Relaxed structures: amorphous SiO2/HfO2 with an oxide layer of 75% Sc and 25% Na

Each slab has the added oxide between SiO2 below and HfO2 above. Learned potentials melted, quenched and relaxed it. DFT then relaxed only its middle, for up to 12 steps.

A slab (Hf24Na2O106Sc6Si24), relaxed in r2SCAN:
162
Lattice="10.5 0 0 0 10.5 0 0 0 29" pbc="T T F"
O 6.974 1.133 5.46
O 4.211 0.313 5.641
O 8.792 3.213 5.65
O 1.548 0.157 5.684
O 9.504 0.503 5.65
Si 8.408 1.641 6.049
O 10.424 8.464 6.178
Si 5.689 0.572 6.311
O 9.564 5.928 6.298
Si 0.152 10.073 6.344
Si 2.854 0.858 6.356
O 3.076 2.492 6.431
Si 8.686 4.574 6.595
O 7.142 5.053 6.577
O 6.045 9.573 6.805
Si 9.586 7.378 7.075
O 4.683 4.481 7.194
O 8.088 7.968 7.175
O 5.433 1.809 7.347
Si 4.251 2.934 7.493
Si 5.97 5.375 7.641
O 8.391 1.663 7.684
O 5.741 6.997 7.72
Si 6.633 8.383 7.718
O 2.651 0.529 7.967
O 0.504 2.255 8.022
O 0.215 10.229 7.979
O 9.149 4.119 8.089
Si 9.465 2.589 8.486
Si 1.196 0.878 8.601
O 10.138 7.206 8.609
O 3.826 2.789 9.033
O 6.43 4.784 9.076
O 6.766 9.087 9.16
O 1.734 8.544 9.803
Si 0.118 8.222 9.912
O 9.309 1.979 9.954
Na 9.517 5.281 10.105
O 1.008 0.788 10.183
O 4.489 9.035 10.315
O 9.706 9.544 10.304
Si 3.709 2.86 10.642
Si 6.082 9.367 10.591
Si 9.958 0.644 10.731
Si 6.676 4.966 10.701
O 6.391 0.434 10.847
Si 3.041 8.484 10.806
O 2.988 4.268 10.992
O 7.726 3.829 11.052
O 7.477 6.358 11.091
O 10.415 7.153 11.1
O 3.187 6.942 11.217
O 5.196 2.714 11.267
O 2.918 1.652 11.37
O 5.268 5.331 11.418
Si 3.709 5.507 11.784
O 6.719 8.612 11.888
Si 5.888 1.445 12.012
O 2.691 9.494 12.061
O 9.53 1.094 12.186
O 10.241 4.88 12.374
Si 3.133 0.552 12.544
Si 7.252 7.181 12.519
Sc 8.835 3.225 12.63
Si 10.247 6.49 12.586
O 4.744 0.566 12.817
O 6.971 1.912 13.076
O 8.797 7.049 13.193
O 3.375 5.414 13.34
O 0.997 6.899 13.53
O 10.392 9.462 13.512
O 7.82 4.422 13.781
O 6.363 6.785 13.784
O 2.303 0.669 13.873
Sc 1.605 8.942 13.992
Sc 9.098 0.217 14.055
Hf 1.644 5.083 14.531
O 9.04 2.206 14.585
Na 5.635 9.995 14.835
O 3.772 8.278 14.934
Hf 6.764 3.037 14.974
O 1.345 3.175 14.963
Sc 8.296 5.833 15.087
Sc 4.736 6.248 15.119
O 7.878 9.557 15.115
O 5.347 4.332 15.199
O 10.207 5.213 15.293
Sc 2.143 1.336 15.912
O 6.042 1.479 15.853
O 2.877 5.512 15.914
O 1.685 9.548 15.854
Hf 10.04 3.244 16.043
Si 3.212 9.103 16.238
O 3.865 0.108 16.389
O 7.697 7.189 16.42
O 7.955 3.812 16.485
Si 8.141 8.782 16.515
O 0.323 1.526 16.823
O 3.345 2.63 16.963
O 9.624 8.916 17.086
O 5.156 6.176 17.151
Hf 5.039 1.493 17.601
Hf 3.822 4.566 17.556
O 3.377 8.328 17.599
O 6.942 9.192 17.599
O 10.201 3.775 17.95
O 6.955 1.462 18.396
O 5.372 3.449 18.397
Hf 6.532 7.107 18.402
Hf 7.471 3.549 18.585
O 2.421 5.09 18.721
O 10.354 6.562 18.705
Hf 0.083 1.538 18.922
O 7.387 5.455 18.899
O 1.45 10.456 18.851
Hf 10.291 8.573 18.997
O 4.817 0.174 19.095
O 9.15 0.051 19.255
Hf 0.573 4.881 19.347
Hf 3.152 9.392 19.265
Hf 7.206 10.166 19.389
O 5.268 7.98 19.648
O 8.323 8.149 19.59
O 1.399 2.728 19.724
O 8.847 2.68 19.721
O 1.687 8.058 19.754
O 3.409 4.038 21.319
O 6.92 4.036 21.321
O 10.417 4.038 21.322
O 3.413 9.285 21.313
O 6.921 9.285 21.315
O 10.415 9.286 21.314
O 3.411 1.509 21.513
O 6.917 1.508 21.511
O 10.414 1.509 21.516
O 3.415 6.758 21.514
O 6.913 6.756 21.51
O 10.412 6.757 21.514
Hf 1.663 2.625 21.805
Hf 5.164 2.622 21.797
Hf 8.665 2.626 21.803
Hf 1.663 7.872 21.796
Hf 5.165 7.872 21.798
Hf 8.664 7.874 21.796
Hf 3.413 0.033 22.9
Hf 6.916 0.037 22.9
Hf 10.413 0.034 22.901
Hf 3.412 5.286 22.905
Hf 6.913 5.288 22.904
Hf 10.413 5.287 22.907
O 1.662 1.18 23.331
O 5.164 1.181 23.323
O 8.663 1.183 23.33
O 1.665 3.99 23.281
O 5.16 3.991 23.269
O 8.668 3.992 23.28
O 1.662 6.434 23.328
O 5.165 6.434 23.331
O 8.66 6.435 23.328
O 1.666 9.237 23.27
O 5.165 9.24 23.269
O 8.667 9.24 23.271

A slab (Hf24Na2O106Sc6Si24), relaxed in r2SCAN:
162
Lattice="10.5 0 0 0 10.5 0 0 0 29" pbc="T T F"
O 3.003 5.303 5.471
O 2.218 7.992 5.505
O 0.328 6.162 5.705
O 0.389 10.054 5.742
O 3.007 0.001 6.034
O 3.948 2.685 6.025
Si 1.937 6.441 6.01
O 8.006 0.011 6.163
O 9.13 8.247 6.231
Si 4.059 4.326 6.317
O 5.602 4.932 6.252
Si 1.809 9.397 6.267
O 8.254 5.712 6.469
Si 9.46 9.825 6.526
Si 9.542 6.713 6.582
Si 3.913 1.186 6.744
O 5.473 0.71 6.9
Si 6.841 5.403 7.249
Si 6.946 0.243 7.406
O 2.064 6.485 7.635
O 3.537 4.511 7.798
O 1.465 8.93 7.83
O 9.767 10.467 8.015
O 6.519 6.773 8.072
O 10.076 6.903 8.109
O 3.166 1.264 8.189
O 7.048 4.171 8.304
O 6.835 9.361 8.276
O 7.665 1.368 8.357
Si 1.074 7.456 8.47
Si 9.141 1.09 9.032
O 1.27 4.326 9.106
Si 6.793 7.977 9.131
Si 2.847 4.558 9.221
O 5.418 2.373 9.288
O 10.055 2.446 9.267
Si 3.894 1.876 9.57
Si 6.397 3.615 9.655
O 3.389 5.932 9.882
O 3.258 3.254 10.094
O 1.063 7.359 10.065
O 5.458 7.679 10.074
Si 0.301 3.591 10.202
O 8.023 7.928 10.164
O 5.718 4.923 10.326
O 8.745 0.375 10.437
Si 4.83 6.247 10.559
O 3.858 0.795 10.765
O 7.466 3.126 10.765
O 10.129 4.999 10.771
Si 0.4 6.381 11.235
O 0.933 2.797 11.444
O 6.191 0.059 11.592
Si 7.816 0.24 11.747
Si 8.302 7.86 11.764
O 9.784 7.303 11.98
Si 4.615 0.166 12.055
O 4.518 6.314 12.131
O 1.592 6.183 12.264
Si 7.557 3.064 12.39
O 7.206 6.972 12.546
O 8.311 9.356 12.457
O 3.839 9.354 12.573
O 8.081 1.535 12.681
Sc 2.955 7.516 12.792
Si 1.58 2.674 12.975
O 5.993 3.182 12.998
O 2.912 3.613 13.084
O 8.432 4.176 13.058
O 1.851 1.114 13.346
O 4.541 1.071 13.456
Sc 4.376 4.82 13.527
O 0.4 3.141 13.989
Si 5.445 2.208 14.234
Si 7.176 6.714 14.174
O 1.839 8.313 14.285
O 3.678 6.538 14.505
Sc 2.668 10.242 14.486
Hf 9.678 4.591 14.618
Na 9.886 8.502 14.617
O 6.048 5.657 14.701
O 8.671 6.432 14.663
O 6.591 8.106 14.857
O 6.588 1.439 14.995
O 4.648 3.281 15.194
O 0.786 5.569 15.228
Na 10.147 1.381 15.392
Sc 6.65 10.082 15.567
Hf 2.049 6.844 15.69
O 4.483 9.52 15.908
O 1.306 10.259 15.884
Sc 5.13 7.326 16.016
O 8.512 9.755 16.023
O 8.911 3.62 16.108
Hf 4.934 4.292 16.986
O 3.629 6.099 17.045
O 6.416 5.783 17.405
O 1.652 7.817 17.365
O 9.564 5.963 17.498
O 6.549 0.191 17.636
O 3.007 0.848 17.621
O 6.433 3.206 17.62
O 10.119 0.832 17.66
Hf 8.161 4.545 17.676
Hf 1.37 9.93 17.807
O 5.346 8.142 17.934
Hf 8.578 9.946 17.994
Hf 4.575 10.062 17.957
O 3.91 3.548 18.392
O 10.276 8.941 18.604
O 7.959 8.24 18.87
O 3.087 9.04 18.919
O 1.19 3.188 18.966
Hf 2.944 7.037 18.951
Sc 6.675 1.864 19.125
O 8.505 3.179 19.064
Hf 6.457 6.951 19.143
Hf 9.855 7.037 19.066
Hf 2.844 2.117 19.194
Hf 10.143 2.06 19.232
O 8.271 0.674 19.644
O 4.785 0.897 19.579
O 8.141 5.806 19.627
O 1.22 6.246 19.596
O 1.271 0.653 19.667
O 4.652 6.102 19.657
O 2.968 1.917 21.295
O 6.465 1.918 21.291
O 9.966 1.919 21.292
O 2.968 7.165 21.278
O 6.471 7.168 21.277
O 9.975 7.165 21.276
O 2.971 4.635 21.478
O 6.469 4.638 21.47
O 9.97 4.638 21.476
O 2.969 9.89 21.482
O 6.468 9.892 21.486
O 9.971 9.892 21.48
Hf 1.22 0.506 21.774
Hf 4.718 0.507 21.778
Hf 8.22 0.507 21.775
Hf 1.221 5.753 21.758
Hf 4.72 5.754 21.757
Hf 8.22 5.756 21.756
Hf 2.97 3.17 22.876
Hf 6.469 3.174 22.871
Hf 9.968 3.171 22.874
Hf 2.969 8.414 22.866
Hf 6.47 8.416 22.867
Hf 9.971 8.414 22.863
O 1.215 1.872 23.248
O 8.217 1.877 23.247
O 1.219 7.117 23.234
O 4.723 7.122 23.229
O 8.222 7.123 23.229
O 4.721 1.875 23.252
O 1.22 4.315 23.292
O 4.721 4.319 23.292
O 8.216 4.321 23.29
O 1.219 9.559 23.296
O 4.716 9.562 23.301
O 8.223 9.563 23.296

A slab (Hf24Na2O106Sc6Si24), relaxed in r2SCAN:
162
Lattice="10.5 0 0 0 10.5 0 0 0 28" pbc="T T F"
O 7.656 1.917 5.146
O 2.867 2.865 5.11
O 5.545 3.432 5.077
O 0.218 3.483 5.072
O 0.972 0.906 5.208
O 0.403 8.743 5.266
O 8.999 10.304 5.265
O 10.279 6.094 5.383
O 8.203 4.44 5.481
Si 1.363 2.436 5.599
Si 7.058 3.302 5.694
Si 9.795 4.607 5.832
O 2.228 7.192 5.795
Si 0.024 10.211 5.787
Si 7.805 0.562 6.01
Si 4.264 2.882 5.956
Si 0.621 7.326 6.006
O 6.435 10.212 6.006
O 4.045 9.175 6.255
O 4.459 1.349 6.485
Si 3.308 7.849 6.804
Si 5.028 10.358 6.788
O 4.31 6.599 7.094
O 1.403 2.57 7.22
O 4.238 3.925 7.214
O 6.815 3.069 7.264
O 10.083 4.404 7.444
O 0.079 10.281 7.424
O 8.265 0.832 7.555
O 2.075 5.135 7.625
O 0.199 7.421 7.59
Si 3.682 5.298 7.847
Si 1.043 3.939 8.02
O 6.733 4.212 8.129
O 2.537 8.238 8.193
O 5.268 10.115 8.368
Si 9.358 0.05 8.476
Si 1.018 8.25 8.896
O 8.602 9.212 8.874
O 4.326 5.049 9.341
Si 5.728 4.205 9.486
O 9.705 1.241 9.606
O 0.87 3.449 9.558
Si 5.229 9.503 9.876
O 8.869 3.906 9.988
O 8.574 6.772 10.033
Si 8.114 8.34 10.107
O 6.469 8.45 10.054
Si 10.015 2.76 10.158
O 5.599 2.809 10.311
O 1.635 7.319 10.265
O 6.602 5.211 10.402
O 3.959 8.746 10.509
Si 8.223 5.277 10.602
O 5.503 0.276 10.814
Na 0.373 9.829 11.204
Si 2.654 8.011 11.308
O 8.702 9.087 11.426
Si 5.465 1.688 11.484
Na 5.695 6.999 11.629
O 10.24 2.502 11.746
O 3.486 6.693 11.978
O 8.461 5.215 12.177
O 4.069 1.942 12.274
O 1.98 8.892 12.505
O 6.597 1.6 12.691
O 2.7 4.173 12.664
Sc 7.924 10.219 12.768
O 6.41 8.932 12.888
Si 3.472 5.544 13.072
Si 10.479 1.886 13.224
O 10.124 0.284 13.316
Si 3.027 2.699 13.255
O 5.012 5.12 13.4
O 1.643 1.836 13.461
Sc 9.035 4.571 13.849
O 0.455 4.92 13.946
O 9.562 2.649 14.309
O 2.689 6.179 14.434
Sc 5.766 1.895 14.596
O 4.945 0.155 14.681
O 3.81 2.852 14.679
O 8.007 6.307 14.697
Hf 6.022 9.047 14.74
Sc 1.116 10.037 14.691
O 7.852 9.914 14.883
O 7.193 3.677 15.007
Hf 6.134 5.439 15.032
O 5.226 7.195 15.005
Si 1.204 5.71 15.071
O 2.664 9.082 15.394
O 0.303 6.941 15.615
Sc 3.466 7.348 16.09
O 1.719 0.969 16.2
O 7.005 1.46 16.371
Hf 8.893 6.743 16.409
O 10.324 9.334 16.357
O 9.62 4.744 16.534
O 4.719 4.831 16.461
O 1.811 5.006 16.456
O 9.574 1.542 16.749
Hf 8.324 3.122 16.686
Sc 3.297 3.309 16.716
O 4.853 8.89 16.692
Hf 8.488 10.31 16.797
O 4.346 1.548 16.856
Hf 3.286 10.302 16.964
O 7.224 5.622 17.054
O 7.675 8.28 17.07
O 2.399 7.854 17.692
Hf 0.635 1.414 18.059
O 1.769 3.107 18.082
Hf 0.486 4.75 18.089
Hf 0.676 8.618 18.145
Hf 5.86 1.54 18.182
O 7.054 3.245 18.229
Hf 5.764 4.947 18.218
Hf 6.002 8.652 18.269
O 7.116 10.398 18.349
O 10.075 6.755 18.408
O 1.877 10.322 18.444
O 9.778 3.252 18.637
O 5.019 6.815 18.621
O 4.521 3.327 18.651
O 4.61 10.265 18.707
O 9.796 10.251 18.661
O 0.528 1.53 20.302
O 5.777 1.529 20.3
O 0.53 5.03 20.303
O 5.78 5.031 20.302
O 0.529 8.529 20.302
O 5.779 8.529 20.303
O 3.25 1.528 20.497
O 8.501 1.527 20.496
O 3.25 5.026 20.497
O 8.502 5.026 20.498
O 3.251 8.525 20.498
O 8.501 8.527 20.498
Hf 4.364 3.276 20.785
Hf 9.616 3.276 20.786
Hf 4.366 6.776 20.787
Hf 9.615 6.777 20.786
Hf 4.364 10.277 20.785
Hf 9.614 10.277 20.784
Hf 1.779 1.525 21.886
Hf 7.028 1.525 21.886
Hf 1.779 5.025 21.888
Hf 7.029 5.025 21.887
Hf 1.779 8.524 21.887
Hf 7.029 8.524 21.886
O 0.482 3.279 22.26
O 2.925 3.275 22.311
O 5.733 3.279 22.258
O 8.175 3.275 22.31
O 0.482 6.78 22.262
O 2.924 6.773 22.31
O 5.732 6.779 22.261
O 8.174 6.774 22.309
O 0.483 10.279 22.259
O 2.924 10.275 22.308
O 5.732 10.28 22.258
O 8.174 10.275 22.308

A slab (Hf24Na2O106Sc6Si24), relaxed in r2SCAN:
162
Lattice="10.5 0 0 0 10.5 0 0 0 28" pbc="T T F"
O 1.528 5.65 5.083
O 10.086 7.745 5.182
O 4.692 8.739 5.223
O 2.846 0.21 5.331
O 2.357 2.89 5.284
O 7.409 8.107 5.27
O 0.362 1.265 5.358
O 3.949 4.829 5.707
O 2.122 8.178 5.702
Si 1.901 1.433 5.846
Si 2.369 4.428 5.838
Si 0.961 7.053 5.764
O 8.904 10.155 5.752
Si 8.849 8.543 5.903
Si 3.306 9.261 5.93
O 8.444 2.309 5.983
O 6.804 4.389 5.996
Si 5.981 8.136 6.034
Si 9.491 1.085 6.203
Si 5.364 5.053 6.477
O 5.612 6.641 6.517
Si 8.04 3.655 6.807
O 9.398 4.539 7.059
O 1.598 4.3 7.293
O 0.579 6.617 7.281
O 6.166 9.104 7.342
O 1.927 1.31 7.479
O 8.875 8.168 7.477
O 3.611 9.394 7.529
O 9.86 1.13 7.791
Si 0.256 5.11 7.797
O 5.057 4.369 7.908
O 7.438 3.297 8.284
Si 4.966 9.235 8.42
Si 0.757 1.27 8.595
Si 6.021 3.772 9.039
Si 8.868 8.176 9.095
O 5.282 0.029 9.352
O 0.35 5.003 9.387
O 4.731 7.993 9.439
O 1.053 10.411 9.484
O 5.114 2.6 9.638
O 7.905 6.962 9.63
O 10.358 7.749 9.573
O 0.182 2.274 9.674
O 8.525 9.617 9.683
Sc 8.858 1.039 9.886
O 6.33 4.91 10.136
Si 5.595 1.248 10.389
O 2.358 7.202 10.359
O 7.167 1.445 10.629
Si 7.59 5.761 10.688
Si 3.695 8.069 10.697
O 8.772 4.66 10.814
Si 0.83 7.469 10.793
O 3.171 9.618 10.832
Si 10.369 4.766 10.909
Si 1.677 10.174 10.967
O 0.307 6.189 11.664
O 0.826 8.9 11.69
O 9.644 0.974 11.782
O 1.7 1.056 11.82
O 0.352 3.526 11.808
O 4.926 1.228 11.873
O 4.381 7.675 12.074
Si 0.378 1.958 12.189
O 7.362 6.311 12.174
O 2.948 4.068 12.629
O 7.043 9.393 12.665
Sc 6.137 7.639 12.873
Sc 8.861 10.066 13.102
Sc 4.027 2.603 13.414
Sc 5.955 0.413 13.452
O 0.311 1.939 13.842
Si 2.303 4.697 13.956
Na 0.969 7.903 14.019
O 3.637 0.785 14.13
O 7.846 0.877 14.073
O 2.564 6.276 14.18
O 5.834 2.47 14.294
O 0.71 4.485 14.275
Na 7.708 5.553 14.581
O 5.733 6.733 14.576
O 9.646 9.126 14.652
Si 0.105 3.123 14.932
O 5.273 9.504 14.981
O 3.026 3.724 15.085
O 9.027 3.533 15.223
O 2.712 8.93 15.2
Si 3.776 10.173 15.238
Hf 3.994 7.126 15.289
Hf 7.377 2.175 15.543
O 0.672 2.814 16.433
Hf 9.583 9.563 16.568
O 6.55 0.783 16.706
O 8.958 1.019 16.669
O 3.755 5.766 16.736
O 3.825 0.185 16.811
O 8.041 5.756 16.839
O 0.851 0.058 16.871
O 4.302 8.182 17.034
Hf 2.627 4.005 17.143
O 0.72 5.192 17.112
O 7.806 8.641 17.233
Hf 5.935 9.437 17.302
O 7.501 3.135 17.379
Hf 9.314 4.271 17.352
O 0.3 8.092 17.366
O 4.372 3.039 17.503
Sc 2.23 9.228 17.457
Hf 0.547 1.408 18.352
Hf 7.857 1.426 18.418
Hf 3.969 1.453 18.497
O 2.19 2.561 18.544
Hf 0.859 6.565 18.535
Hf 4.248 6.71 18.541
Hf 7.503 6.733 18.481
O 9.553 2.765 18.734
O 2.48 7.778 18.785
O 5.919 8.022 18.809
O 5.873 0.305 18.943
O 2.561 5.271 18.947
O 5.96 5.504 18.929
O 2.378 0.097 18.985
O 9.423 0.092 18.958
O 9.399 5.669 18.97
O 0.679 1.327 20.618
O 4.18 1.325 20.62
O 7.682 1.328 20.619
O 0.682 6.575 20.618
O 4.181 6.575 20.615
O 7.68 6.578 20.617
O 0.684 4.049 20.814
O 4.183 4.049 20.815
O 7.682 4.05 20.813
O 0.687 9.3 20.816
O 4.183 9.299 20.815
O 7.683 9.301 20.814
Hf 2.433 5.164 21.102
Hf 5.933 5.164 21.101
Hf 9.433 5.164 21.1
Hf 2.435 10.414 21.105
Hf 5.933 10.414 21.104
Hf 9.434 10.414 21.102
Hf 0.683 2.577 22.203
Hf 4.183 2.579 22.204
Hf 7.683 2.579 22.203
Hf 0.684 7.827 22.202
Hf 4.183 7.826 22.202
Hf 7.682 7.828 22.202
O 2.431 1.286 22.575
O 5.933 1.286 22.575
O 9.433 1.282 22.575
O 2.433 3.727 22.632
O 5.934 3.726 22.629
O 9.433 3.723 22.625
O 2.435 6.535 22.572
O 5.931 6.534 22.572
O 9.432 6.532 22.572
O 2.433 8.976 22.634
O 5.933 8.975 22.63
O 9.434 8.972 22.625

A slab (Hf24Na2O106Sc6Si24), relaxed in r2SCAN:
162
Lattice="10.5 0 0 0 10.5 0 0 0 29" pbc="T T F"
O 2.196 9.582 5.433
O 3.457 1.497 5.573
O 4.907 9.695 5.592
O 2.229 6.995 5.718
O 3.56 4.339 5.816
O 10.252 8.343 5.949
Si 3.481 10.419 6.004
Si 1.383 8.343 6.152
O 7.583 8.795 6.203
Si 3.714 2.834 6.502
Si 2.72 5.62 6.482
O 10.402 2.577 6.713
Si 6.082 9.27 6.668
O 9.355 0.16 6.788
O 1.267 4.969 6.803
Si 9.071 9.065 6.859
O 5.261 2.635 7.023
O 6.335 0.138 7.484
Si 0.986 3.529 7.477
O 5.471 8.047 7.532
Si 9.438 1.567 7.569
O 2.467 2.821 7.599
O 3.37 10.364 7.644
O 7.912 2.169 7.722
O 3.667 6.087 7.729
Si 6.341 1.71 7.839
O 1.453 8.596 7.758
O 9.073 8.654 8.448
Si 4.519 7.212 8.541
Si 2.511 9.425 8.662
O 0.241 3.894 8.85
O 10.253 1.353 8.963
O 9.43 6.233 9.189
O 3.45 8.221 9.252
O 6.015 1.788 9.42
Si 8.757 7.629 9.679
O 5.171 6.393 9.763
Si 10.112 4.958 9.902
O 1.933 10.197 9.918
O 7.193 7.784 10.101
Si 9.96 1.344 10.537
O 8.94 4.041 10.499
O 8.379 1.375 10.81
Si 6.7 1.649 10.891
O 0.627 5.733 10.99
Si 6.189 6.822 11.026
O 9.551 7.873 11.07
Na 3.143 6.485 11.224
O 10.251 10.351 11.229
O 0.489 2.276 11.376
Si 1.315 9.838 11.376
O 6.638 3.141 11.514
O 7.173 5.658 11.485
Si 7.83 4.217 11.688
O 1.484 8.248 11.677
O 6.291 0.406 11.757
Si 0.24 7.119 11.866
O 5.148 7.064 12.244
O 2.006 0.361 12.419
Sc 8.298 10.358 12.599
Si 1.33 1.838 12.739
O 7.491 8.693 12.879
O 8.657 4.162 13.02
O 2.38 2.973 13.145
Na 5.288 9.361 13.112
O 0.049 6.854 13.4
O 7.875 1.505 13.831
O 0.286 1.668 13.956
O 9.663 9.685 14.19
Sc 4.875 6.184 14.303
O 3.112 5.15 14.382
Sc 9.308 3.163 14.488
Si 2.213 3.814 14.582
O 0.639 4.327 14.734
Sc 8.146 8.326 14.674
O 4.31 8.082 14.883
O 6.875 6.707 14.982
Sc 0.362 0.156 15.344
Si 7.44 0.977 15.305
Sc 0.458 6.277 15.27
O 2.244 9.939 15.338
O 5.668 4.667 15.471
O 7.203 9.908 15.452
O 8.456 4.462 15.73
O 2.373 2.764 15.809
Si 7.097 5.311 15.824
Si 3.102 8.666 15.761
O 6.191 1.719 15.993
O 9.372 7.274 15.974
O 2.044 7.416 15.998
O 8.875 1.48 16.067
O 3.692 8.808 17.4
O 0.537 0.876 17.462
O 7.105 5.828 17.454
O 3.842 0.996 17.631
O 0.499 6.083 17.633
Hf 5.503 2.239 17.738
O 0.388 3.422 17.729
Hf 2.221 2.255 17.761
O 3.938 3.544 17.755
O 3.922 6.295 17.828
O 7.424 8.418 17.841
O 0.407 8.653 17.829
Hf 9.311 2.209 17.911
O 7.443 3.06 17.939
Hf 9.272 7.369 17.947
Hf 5.668 7.247 18.095
Hf 2.108 7.302 18.1
O 5.892 0.605 18.979
O 9.015 0.586 19.07
Hf 3.857 10.117 19.102
Hf 0.414 4.746 19.249
Hf 0.445 10.088 19.19
Hf 7.396 4.6 19.253
Hf 3.906 4.793 19.291
O 9.074 5.845 19.286
Hf 7.412 9.823 19.281
O 2.146 0.691 19.415
O 2.163 3.395 19.631
O 2.121 5.907 19.578
O 5.758 5.938 19.561
O 5.53 8.635 19.619
O 2.245 8.677 19.648
O 5.616 3.396 19.698
O 9.217 3.363 19.731
O 9.189 8.637 19.722
O 0.409 9.789 21.34
O 3.905 9.788 21.34
O 7.408 9.789 21.342
O 0.409 4.541 21.358
O 3.908 4.539 21.36
O 7.411 4.541 21.359
O 0.41 2.018 21.549
O 3.913 2.015 21.549
O 0.409 7.262 21.541
O 3.91 7.263 21.543
O 7.41 7.262 21.542
O 7.412 2.017 21.55
Hf 2.162 3.132 21.845
Hf 5.661 3.131 21.846
Hf 9.161 3.133 21.845
Hf 2.16 8.38 21.825
Hf 5.66 8.38 21.825
Hf 9.161 8.378 21.825
Hf 0.411 0.543 22.928
Hf 3.911 0.541 22.928
Hf 7.412 0.543 22.929
Hf 0.41 5.799 22.938
Hf 3.91 5.8 22.939
Hf 7.409 5.799 22.939
O 2.158 4.507 23.314
O 5.66 4.508 23.313
O 9.159 4.507 23.314
O 2.161 9.754 23.293
O 5.659 9.754 23.292
O 9.163 9.752 23.293
O 2.162 1.693 23.364
O 5.663 1.692 23.367
O 9.161 1.692 23.367
O 2.159 6.949 23.358
O 5.66 6.949 23.36
O 9.159 6.948 23.36

A slab (Hf24Na2O106Sc6Si24), relaxed in r2SCAN:
162
Lattice="10.5 0 0 0 10.5 0 0 0 29" pbc="T T F"
O 2.8 1.732 5.455
O 3.78 4.45 5.548
O 2.109 9.531 5.688
O 5.702 6.305 5.803
O 2.849 6.98 5.88
Si 3.501 2.99 6.237
Si 4.111 5.93 6.199
O 8.087 7.658 6.274
Si 2.239 0.499 6.386
Si 1.842 8.138 6.529
O 0.204 7.961 6.586
O 4.866 2.257 6.728
O 8.111 5.045 6.676
Si 7.133 6.383 6.676
O 0.777 1.049 6.813
O 9.102 10.183 6.791
Si 9.228 8.556 7.043
O 8.94 2.442 7.101
Si 9.775 1.052 7.4
O 2.535 3.349 7.502
O 3.264 0.193 7.667
Si 8.142 3.76 7.701
O 4.159 5.885 7.823
O 6.579 3.515 7.979
O 2.259 8.384 8.098
Si 5.511 2.351 8.202
O 6.653 6.576 8.218
O 4.837 8.443 8.232
O 8.918 8.432 8.634
Si 3.508 9.333 8.561
Si 5.133 6.892 8.666
O 6.283 1.079 8.848
O 9.939 0.973 9.02
Si 2.794 3.078 9.071
O 8.663 4.085 9.212
O 4.367 2.756 9.271
O 2.141 1.734 9.79
O 2.591 4.473 9.837
O 3.682 10.017 10.001
O 4.578 6.404 10.143
Si 8.192 8.153 10.063
O 0.224 5.562 10.31
Si 6.693 1.408 10.43
O 6.559 8.319 10.382
Si 9.81 1.486 10.515
Si 9.653 4.348 10.46
O 8.23 1.698 10.735
O 10.446 2.962 10.731
Si 2.933 0.71 10.844
Si 3.457 5.431 10.835
O 8.569 6.757 10.752
O 6.126 2.815 11.046
O 0.642 8.273 11.093
O 8.493 9.339 11.168
O 6.155 0.235 11.368
Si 0.771 6.667 11.413
O 10.344 0.47 11.615
O 2.35 6.345 11.606
O 3.813 1.723 11.736
Si 6.91 9.326 11.701
O 8.709 4.547 11.821
O 4.184 4.424 11.884
O 2.156 10.259 11.872
Si 4.812 2.944 12.049
Si 0.684 9.622 12.042
Si 8.702 6.172 12.308
O 10.291 6.431 12.701
Sc 7.557 3.107 13.11
O 7.584 6.595 13.286
O 6.713 9.138 13.252
O 5.528 2.763 13.473
O 8.114 1.285 13.633
O 0.229 9.345 13.556
O 1.279 1.458 13.944
O 3.874 0.272 14.349
Sc 5.998 0.491 14.43
Hf 9.9 0.762 14.399
O 8.15 4.086 14.573
Si 2.512 1.038 14.881
Sc 7.124 7.696 14.99
Sc 0.21 8.317 15.519
O 5.689 9.281 15.51
Na 4.782 3.735 15.595
O 5.752 6.547 15.722
O 9.101 7.208 15.704
O 2.275 7.601 15.747
Hf 3.738 9.079 15.825
O 9.48 9.964 15.786
O 1.976 10.263 15.841
O 6.151 1.708 15.917
O 2.87 2.14 16.013
O 9.79 2.052 15.96
Hf 8.809 3.77 16.377
O 10.191 4.944 17.059
O 7.389 5.054 17.409
Sc 9.108 0.778 17.528
O 3.909 5.287 17.477
O 4.048 7.902 17.53
O 4.014 10.473 17.507
O 0.424 7.663 17.581
O 7.388 7.689 17.59
Hf 5.703 6.55 17.701
O 7.369 10.373 17.663
Hf 2.264 1.083 17.753
Sc 5.835 1.153 17.752
Hf 9.112 6.599 17.792
Hf 2.335 6.751 17.769
O 0.498 0.185 17.9
O 8.302 2.63 18.096
O 2.435 2.795 18.678
O 5.508 2.916 18.712
Na 0.444 3.987 19.09
Hf 3.828 4.114 19.135
Hf 7.295 4.029 19.194
O 2.239 8.144 19.233
Hf 7.414 9.108 19.199
Hf 0.387 9.163 19.23
Hf 4.057 9.227 19.245
O 9.197 8.018 19.337
O 5.668 7.995 19.379
O 8.918 5.306 19.53
O 2.271 5.484 19.478
O 9.145 0.03 19.604
O 2.361 0.131 19.616
O 5.655 0.073 19.639
O 5.682 5.336 19.55
O 0.417 4.181 21.273
O 3.918 4.18 21.269
O 7.417 4.179 21.271
O 0.416 9.431 21.269
O 3.918 9.429 21.27
O 7.417 9.43 21.271
O 0.417 1.457 21.467
O 3.918 1.456 21.466
O 7.418 1.457 21.468
O 0.419 6.708 21.464
O 3.918 6.707 21.468
O 7.419 6.706 21.467
Hf 2.167 0.344 21.752
Hf 5.668 0.344 21.754
Hf 9.166 0.345 21.754
Hf 2.167 5.594 21.755
Hf 5.668 5.594 21.755
Hf 9.168 5.594 21.755
Hf 0.418 2.93 22.855
Hf 3.918 2.93 22.853
Hf 7.418 2.931 22.855
Hf 0.418 8.179 22.853
Hf 3.918 8.18 22.855
Hf 7.419 8.179 22.854
O 2.171 4.224 23.227
O 5.664 4.225 23.228
O 9.164 4.226 23.229
O 2.166 9.475 23.225
O 5.667 9.474 23.228
O 9.166 9.474 23.227
O 2.167 1.783 23.278
O 5.668 1.784 23.279
O 9.168 1.786 23.28
O 2.167 7.034 23.279
O 5.668 7.034 23.279
O 9.17 7.033 23.28
